Relaxed structures from a DFT study of these cases:
- a full inhibitor layer of acetylacetone (enol) (bound by Hacac + OH* → C5H7O2* + H2O) on amorphous HfO2 with 6.7 OH per nm²
- an inhibitor layer of acetylacetone (enol) (bound by Hacac + OH* → C5H7O2* + H2O) on amorphous HfO2 with 6.7 OH per nm²

They can include metastable forms and reference structures, such as a clean host or a free molecule. Learned potentials proposed many of the starting structures, and made any amorphous part.

A slab (C15H32Hf28O66), relaxed in r2SCAN+rVV10 with the first 49 atoms held:
141
Lattice="11.0452 0 0 -0.3012 10.8186 0 0 0 32.5" pbc="T T F"
H 3.936 6.808 6
O 4.147 7.473 6.655
H 0.503 1.544 7.021
H 2.618 3.776 7.005
O 1.034 0.885 7.479
O 1.971 3.436 7.627
H 6.892 8.544 7.691
O 1.544 9.102 7.869
O 9.528 8.735 8.066
Hf 3.057 7.979 8.209
H 4.377 10.627 8.22
O 2.018 6.307 8.3
O 4.565 9.685 8.312
O 6.901 8.257 8.61
Hf -0.088 9.996 8.559
O 10.165 4.413 8.75
Hf 2.333 1.742 8.914
O 4.261 1.958 8.916
Hf 1.026 4.792 8.981
H 6.879 6.044 8.958
O 9.872 0.572 9.287
O 6.962 5.309 9.578
O 7.571 2.533 9.751
Hf 8.725 8.243 9.782
O 1.72 0.124 9.932
Hf 5.617 9.168 10.042
O 1.548 3.061 10.13
Hf 8.717 4.309 10.109
O 3.958 7.954 10.117
Hf 5.618 2.347 10.356
O 9.403 6.454 10.389
O 10.53 9.066 10.431
O 5.564 0.263 10.567
Hf 8.797 1.012 10.78
O 7.66 9.826 10.836
O 0.983 5.385 10.872
O 5.046 4.194 10.951
O 6.887 7.56 10.973
O 9.74 2.813 11.216
Hf 6.206 5.764 11.69
O 1.466 8.172 11.661
Hf 0.733 10.249 11.7
Hf -0.152 6.857 11.828
Hf 0.517 3.438 11.92
O 7.726 4.499 11.956
O 4.279 2.079 12.061
O 6.846 1.814 12.203
Hf 3.387 7.977 12.179
O 5.192 9.052 12.168
O 9.976 0.18 12.26
O 1.013 1.497 12.36
O 4.185 6.155 12.38
O 10.288 5.044 12.597
O 2.797 10.203 12.608
Hf 5.131 0.315 12.682
Hf 7.366 8.683 12.747
Hf 4.057 3.937 12.821
O 9.416 8.115 12.774
O 2.066 4.1 13.157
O 6.806 6.869 13.479
O 6.666 10.457 13.494
Hf 7.424 3.198 13.587
O 5.798 4.371 13.599
O 0.441 9.923 13.721
O 0.396 6.863 13.906
Hf 10.761 1.083 13.984
O -0.037 3.157 14.186
O 8.847 1.782 14.278
O 3.002 8.111 14.261
O 3.846 2.77 14.613
Hf 10.258 5.141 14.58
O 4.411 0.168 14.667
Hf 10.123 8.621 14.708
Hf 2.232 10.118 14.74
O 8.29 4.768 14.76
O 7.94 8.747 14.82
Hf 7.871 0.186 15.124
O 1.53 1.222 15.098
O 6.525 1.928 15.054
Hf 1.922 3.324 15.061
H 5.047 6.317 15.054
O 3.221 5.252 15.303
Hf 7.503 6.675 15.428
Hf 1.864 6.847 15.369
O 9.599 10.539 15.396
O 9.557 6.862 15.614
O 0.787 4.982 15.843
O 0.963 8.652 15.837
O 5.479 6.354 15.925
Hf 4.831 1.674 16.041
O 6.224 10.812 16.65
H 6.472 3.931 16.787
O 3.162 0.064 16.885
O 3.049 3.1 16.927
O 5.542 3.664 16.869
H 6.075 9.922 16.992
Hf 4.131 5.115 17.065
H 0.508 0.166 17.224
O 7.706 5.329 17.202
O 7.44 7.992 17.218
O 2.786 6.839 17.257
H 2.668 2.921 17.797
H 0.738 9.465 17.856
C 2.488 0.215 17.977
H 2.649 7.423 18.004
C 0.781 10.54 18.043
O 5.075 1.509 18.237
H 9.162 9.806 18.198
C 8.298 5.497 18.309
C 8.177 7.939 18.251
H 9.346 3.665 18.539
O 5.167 6.243 18.639
C 8.661 6.752 18.811
O 3.082 4.591 18.932
C 8.509 9.259 18.886
H 7.607 9.864 18.999
H 0.326 10.788 19
C 3.007 0.832 19.119
H 7.691 3.634 19.128
C 8.596 4.246 19.083
C 4.303 1.37 19.216
H 5.53 8.748 19.436
C 4.71 6.814 19.672
H 9.234 6.804 19.728
H 9.013 9.151 19.845
H 2.386 0.839 20.004
C 2.802 5.299 19.953
H 8.959 4.45 20.089
H 0.729 4.917 20.11
C 5.497 7.972 20.206
C 3.527 6.428 20.329
H 6.528 7.658 20.379
C 4.82 1.841 20.547
H 4.954 2.926 20.495
H 5.805 1.405 20.723
C 1.614 4.846 20.748
H 1.734 3.791 21.006
H 5.069 8.384 21.118
H 3.224 6.972 21.213
H 4.154 1.597 21.372
H 1.461 5.433 21.651
